Relaxed structures from a DFT study of Si on Hf's site next to interstitial N in HfO2 (P21/c); at a 4-fold site of O

They can include metastable forms, forms that only their symmetry keeps from distorting, and reference structures, such as a clean host or a free molecule. Many lattices were held, and may come from another functional. Learned potentials proposed many of the starting structures, and made any amorphous part.

A supercell with the defect (31 Hf, 1 N, 64 O and 1 Si atoms, charge -1), relaxed in r2SCAN:
97
Lattice="1.7293 0 -10.4475 9.3624 0 5.2101 -5.1136 -10.3633 0.0068" pbc="T T T"
Hf 0.425 -2.518 -9.264
Hf -2.468 -10.07 -8.958
O -0.889 -6.206 -8.587
O 4.341 -0.869 -8.647
O 0.855 -4.244 -8.206
O 1.084 -9.075 -7.976
O 1.558 -6.599 -7.736
N 1.589 -2.166 -7.391
O 1.88 -0.748 -7.323
O -1.572 -9.279 -7.129
O 3.327 -4.263 -7.049
Hf 5.107 -5.422 -6.757
Hf 5.103 -0.166 -6.802
Hf -0.011 -5.394 -6.731
Hf 2.2 -8.006 -6.325
Si 2.765 -2.906 -6.307
Hf 7.303 -2.813 -6.312
O 3.972 -1.795 -6.104
O 3.9 -6.883 -6.04
O -1.237 -6.845 -5.961
O 5.751 -9.095 -5.367
O 5.698 -3.935 -5.352
O 0.659 -9.121 -5.342
O 0.445 -4.045 -5.239
O 1.144 -6.491 -5.125
O 6.223 -6.445 -5.135
O 6.209 -1.263 -5.091
O 0.942 -1.163 -4.939
O 2.861 -3.403 -4.69
O -2.144 -8.697 -4.466
O 2.979 -8.668 -4.425
O 8.002 -3.484 -4.426
Hf -0.459 -7.562 -4.157
Hf 4.649 -7.52 -4.139
Hf -0.459 -2.405 -4.131
Hf 4.698 -2.358 -4.119
Hf 1.687 -4.942 -3.767
Hf 1.837 -10.161 -3.677
Hf -3.381 -10.13 -3.693
Hf 6.87 -4.994 -3.69
O 3.454 -6.006 -3.468
O -1.664 -6.085 -3.393
O 3.463 -0.915 -3.43
O 8.696 -0.905 -3.357
O 5.356 -8.918 -2.761
O 5.276 -3.824 -2.753
O 0.23 -9.042 -2.746
O 0.181 -3.842 -2.697
O 0.68 -6.501 -2.529
O 5.744 -6.452 -2.495
O 5.803 -1.331 -2.504
O 0.668 -1.314 -2.397
O 2.539 -4.192 -1.951
O -2.57 -9.459 -1.838
O 2.542 -9.48 -1.81
O 7.596 -4.31 -1.826
Hf 4.184 -5.367 -1.555
Hf -0.896 -5.399 -1.541
Hf 4.231 -0.214 -1.538
Hf 9.357 -0.29 -1.443
Hf 1.33 -8.002 -1.113
Hf 6.449 -7.968 -1.121
Hf 1.326 -2.793 -1.081
Hf 6.428 -2.824 -1.083
O -2.079 -6.869 -0.79
O 2.999 -6.838 -0.807
O 3.033 -1.677 -0.787
O 8.074 -1.709 -0.757
O -0.215 -3.921 -0.158
O -0.224 -9.105 -0.14
O 4.877 -9.042 -0.137
O 4.834 -3.92 -0.136
O 0.24 -6.446 0.087
O 5.341 -6.421 0.103
O 5.343 -1.255 0.11
O 0.218 -1.275 0.238
O -2.978 -8.678 0.711
O 2.09 -8.66 0.775
O 2.104 -3.517 0.765
O 7.126 -3.464 0.808
Hf -1.323 -7.556 1.09
Hf 3.793 -7.548 1.068
Hf 3.781 -2.366 1.084
Hf 0.927 -10.166 1.516
Hf 0.862 -4.99 1.478
Hf 5.992 -4.966 1.508
O 2.593 -6.074 1.84
O 7.703 -0.916 1.864
O 4.439 -9.016 2.484
O 4.422 -3.855 2.492
O 4.921 -6.509 2.715
O 4.929 -1.34 2.729
O 1.656 -9.495 3.411
O 6.743 -4.309 3.408
Hf 8.45 -0.262 3.746
Hf 5.584 -7.996 4.102
O 7.274 -1.735 4.469

A supercell with the defect (31 Hf, 1 N, 64 O and 1 Si atoms, charge -1), relaxed in HSE06:
97
Lattice="1.7293 0 -10.4475 9.3624 0 5.2101 -5.1136 -10.3633 0.0068" pbc="T T T"
Hf 0.425 -2.52 -9.259
Hf -2.464 -10.07 -8.957
O -0.895 -6.213 -8.574
O 4.338 -0.875 -8.638
O 0.865 -4.247 -8.208
O 1.092 -9.079 -7.983
O 1.546 -6.603 -7.728
N 1.589 -2.153 -7.386
O 1.86 -0.753 -7.33
O -1.569 -9.278 -7.137
O 3.335 -4.25 -7.062
Hf 5.104 -5.422 -6.757
Hf 5.103 -0.164 -6.806
Hf -0.014 -5.391 -6.732
Hf 2.205 -8.007 -6.324
Si 2.767 -2.902 -6.312
Hf 7.309 -2.814 -6.31
O 3.967 -1.786 -6.096
O 3.892 -6.87 -6.026
O -1.243 -6.836 -5.951
O 0.671 -9.121 -5.35
O 5.766 -9.098 -5.377
O 5.708 -3.932 -5.36
O 0.446 -4.05 -5.237
O 1.136 -6.494 -5.119
O 6.212 -6.445 -5.129
O 6.2 -1.265 -5.082
O 0.922 -1.151 -4.928
O 2.864 -3.41 -4.703
O -2.136 -8.707 -4.482
O 2.991 -8.685 -4.44
O 8.013 -3.499 -4.44
Hf -0.464 -7.562 -4.159
Hf 4.645 -7.517 -4.14
Hf -0.465 -2.408 -4.132
Hf 4.693 -2.356 -4.121
Hf 1.686 -4.944 -3.766
Hf 1.842 -10.161 -3.677
Hf -3.376 -10.126 -3.695
Hf 6.875 -4.993 -3.688
O 3.444 -6.02 -3.454
O -1.673 -6.097 -3.379
O 3.457 -0.922 -3.42
O 8.687 -0.92 -3.339
O 0.243 -9.042 -2.753
O 5.376 -8.909 -2.775
O 5.284 -3.824 -2.762
O 0.188 -3.843 -2.7
O 0.668 -6.499 -2.524
O 5.735 -6.446 -2.489
O 5.792 -1.331 -2.497
O 0.659 -1.314 -2.387
O 2.544 -4.182 -1.964
O -2.56 -9.446 -1.852
O 2.549 -9.469 -1.823
O 7.602 -4.299 -1.838
Hf 4.177 -5.366 -1.556
Hf -0.902 -5.4 -1.54
Hf 4.226 -0.215 -1.538
Hf 9.348 -0.292 -1.436
Hf 1.333 -8.003 -1.113
Hf 6.455 -7.968 -1.126
Hf 1.33 -2.795 -1.082
Hf 6.429 -2.825 -1.083
O -2.089 -6.855 -0.773
O 2.99 -6.827 -0.794
O 3.025 -1.668 -0.775
O 8.065 -1.702 -0.744
O -0.206 -3.922 -0.161
O -0.214 -9.105 -0.148
O 4.887 -9.037 -0.148
O 4.841 -3.918 -0.145
O 0.23 -6.448 0.094
O 5.33 -6.42 0.111
O 5.333 -1.257 0.117
O 0.208 -1.277 0.247
O -2.971 -8.687 0.7
O 2.1 -8.675 0.758
O 2.11 -3.527 0.752
O 7.129 -3.477 0.794
Hf -1.33 -7.555 1.092
Hf 3.79 -7.548 1.066
Hf 3.777 -2.367 1.083
Hf 0.933 -10.167 1.516
Hf 0.864 -4.993 1.477
Hf 5.995 -4.967 1.508
O 2.585 -6.085 1.853
O 7.693 -0.932 1.879
O 4.455 -9.013 2.472
O 4.432 -3.857 2.484
O 4.911 -6.507 2.723
O 4.921 -1.341 2.735
O 1.666 -9.482 3.394
O 6.751 -4.296 3.394
Hf 8.444 -0.266 3.747
Hf 5.589 -7.997 4.101
O 7.265 -1.721 4.487

A supercell with the defect (31 Hf, 1 N, 64 O and 1 Si atoms, charge -1), relaxed in PBEsol:
97
Lattice="1.7293 0 -10.4475 9.3624 0 5.2101 -5.1136 -10.3633 0.0068" pbc="T T T"
Hf 0.424 -2.511 -9.271
Hf -2.469 -10.063 -8.965
O 4.341 -0.864 -8.651
O -0.883 -6.195 -8.592
O 0.854 -4.231 -8.201
O 1.082 -9.071 -7.971
O 1.557 -6.595 -7.736
N 1.575 -2.144 -7.4
O 1.893 -0.745 -7.325
O -1.573 -9.281 -7.13
O 3.318 -4.27 -7.041
Hf 5.105 -5.424 -6.755
Hf 5.1 -0.174 -6.8
Hf -0.004 -5.396 -6.73
Hf 2.196 -8.012 -6.324
Si 2.733 -2.912 -6.286
Hf 7.299 -2.819 -6.313
O 3.96 -1.793 -6.095
O 3.898 -6.885 -6.04
O -1.236 -6.849 -5.966
O 5.75 -9.094 -5.368
O 0.658 -9.123 -5.338
O 0.476 -4.03 -5.252
O 5.699 -3.935 -5.347
O 1.142 -6.489 -5.125
O 6.223 -6.443 -5.138
O 6.207 -1.261 -5.098
O 0.96 -1.172 -4.949
O 2.876 -3.409 -4.66
O -2.143 -8.694 -4.465
O 2.977 -8.664 -4.425
O 8.001 -3.479 -4.425
Hf -0.457 -7.558 -4.156
Hf 4.652 -7.516 -4.14
Hf -0.45 -2.399 -4.131
Hf 4.704 -2.355 -4.117
Hf 1.689 -4.945 -3.76
Hf 1.833 -10.156 -3.679
Hf -3.38 -10.128 -3.696
Hf 6.869 -4.989 -3.689
O 3.455 -6.009 -3.463
O -1.664 -6.082 -3.396
O 3.466 -0.91 -3.428
O 8.695 -0.899 -3.367
O 5.354 -8.922 -2.76
O 0.23 -9.042 -2.742
O 0.184 -3.845 -2.7
O 5.278 -3.826 -2.745
O 0.68 -6.507 -2.53
O 5.748 -6.458 -2.497
O 5.808 -1.334 -2.505
O 0.668 -1.32 -2.408
O 2.537 -4.206 -1.938
O -2.572 -9.466 -1.834
O 2.543 -9.485 -1.808
O 7.598 -4.316 -1.822
Hf -0.893 -5.406 -1.54
Hf 4.19 -5.375 -1.55
Hf 9.362 -0.299 -1.451
Hf 4.234 -0.22 -1.538
Hf 1.33 -8.01 -1.112
Hf 6.447 -7.975 -1.121
Hf 1.326 -2.8 -1.082
Hf 6.429 -2.829 -1.081
O -2.078 -6.874 -0.794
O 3.002 -6.846 -0.806
O 3.034 -1.685 -0.79
O 8.078 -1.713 -0.756
O -0.216 -3.922 -0.158
O -0.225 -9.108 -0.135
O 4.877 -9.05 -0.134
O 4.837 -3.923 -0.128
O 0.24 -6.444 0.086
O 5.342 -6.421 0.101
O 5.344 -1.256 0.108
O 0.218 -1.273 0.229
O -2.979 -8.668 0.714
O 2.089 -8.657 0.777
O 2.101 -3.509 0.77
O 7.136 -3.467 0.808
Hf -1.318 -7.549 1.091
Hf 3.794 -7.544 1.07
Hf 3.783 -2.362 1.085
Hf 0.924 -10.161 1.516
Hf 0.858 -4.982 1.481
Hf 5.99 -4.961 1.509
O 2.591 -6.07 1.84
O 7.704 -0.912 1.859
O 4.44 -9.018 2.485
O 4.422 -3.853 2.497
O 4.919 -6.51 2.713
O 4.927 -1.341 2.725
O 1.656 -9.499 3.412
O 6.744 -4.313 3.409
Hf 8.452 -0.267 3.742
Hf 5.582 -7.999 4.099
O 7.273 -1.739 4.462

A supercell with the defect (31 Hf, 1 N, 64 O and 1 Si atoms, charge -1), relaxed in RPBE:
97
Lattice="1.7293 0 -10.4475 9.3624 0 5.2101 -5.1136 -10.3633 0.0068" pbc="T T T"
O -1.261 -8.658 -9.722
Hf 0.425 -2.51 -9.272
Hf -2.472 -10.066 -8.965
O 4.356 -0.845 -8.674
O -0.879 -6.191 -8.609
O 0.836 -4.228 -8.202
O 1.073 -9.068 -7.966
O 1.572 -6.594 -7.742
N 1.576 -2.153 -7.397
O 1.927 -0.747 -7.307
O -1.572 -9.272 -7.122
O 3.284 -4.291 -7.003
Hf 5.1 -5.417 -6.753
Hf 5.094 -0.174 -6.798
Hf -0.004 -5.395 -6.728
Hf 2.194 -8.011 -6.324
Si 2.716 -2.914 -6.271
Hf 7.297 -2.814 -6.312
O 3.915 -6.911 -6.066
O 3.968 -1.816 -6.116
O -1.229 -6.857 -5.976
O 5.732 -9.093 -5.358
O 0.642 -9.125 -5.331
O 0.486 -4.018 -5.267
O 5.685 -3.94 -5.339
O 1.154 -6.484 -5.13
O 6.237 -6.441 -5.143
O 6.219 -1.258 -5.106
O 0.993 -1.191 -4.96
O 2.862 -3.384 -4.638
O -2.155 -8.682 -4.443
O 2.955 -8.636 -4.397
O 7.977 -3.445 -4.393
Hf -0.455 -7.563 -4.155
Hf 4.653 -7.522 -4.139
Hf -0.442 -2.401 -4.137
Hf 4.705 -2.358 -4.119
Hf 1.695 -4.947 -3.763
Hf 1.834 -10.161 -3.677
Hf -3.384 -10.137 -3.694
Hf 6.868 -4.991 -3.687
O 3.476 -5.981 -3.493
O -1.65 -6.064 -3.415
O 3.481 -0.893 -3.449
O 8.72 -0.869 -3.397
O 0.216 -9.043 -2.736
O 5.328 -8.93 -2.747
O 0.172 -3.844 -2.702
O 5.264 -3.823 -2.736
O 0.698 -6.509 -2.535
O 5.758 -6.464 -2.501
O 5.825 -1.335 -2.511
O 0.685 -1.321 -2.415
O 2.525 -4.222 -1.917
O -2.587 -9.485 -1.814
O 2.532 -9.505 -1.784
O 7.583 -4.336 -1.797
Hf -0.889 -5.403 -1.542
Hf 4.193 -5.371 -1.549
Hf 9.377 -0.3 -1.458
Hf 4.237 -0.216 -1.539
Hf 1.33 -8.008 -1.112
Hf 6.442 -7.972 -1.115
Hf 1.325 -2.795 -1.08
Hf 6.429 -2.825 -1.079
O -2.06 -6.896 -0.819
O 3.017 -6.863 -0.829
O 3.05 -1.703 -0.811
O 8.095 -1.729 -0.783
O -0.227 -3.92 -0.156
O -0.237 -9.11 -0.13
O 4.863 -9.059 -0.124
O 4.825 -3.927 -0.119
O 0.255 -6.439 0.081
O 5.356 -6.422 0.098
O 5.36 -1.255 0.103
O 0.234 -1.271 0.223
O 2.07 -8.632 0.807
O 2.089 -3.492 0.794
O 7.125 -3.445 0.835
Hf -1.313 -7.555 1.088
Hf 3.793 -7.547 1.073
Hf 3.786 -2.365 1.086
Hf 0.923 -10.166 1.517
Hf 0.855 -4.98 1.486
Hf 5.99 -4.965 1.512
O 2.604 -6.046 1.82
O 7.728 -0.887 1.831
O 4.421 -9.019 2.494
O 4.407 -3.85 2.505
O 4.929 -6.511 2.708
O 4.94 -1.341 2.721
O 1.637 -9.527 3.443
O 6.726 -4.338 3.439
Hf 8.457 -0.261 3.74
Hf 5.58 -7.994 4.099
O 7.293 -1.763 4.434
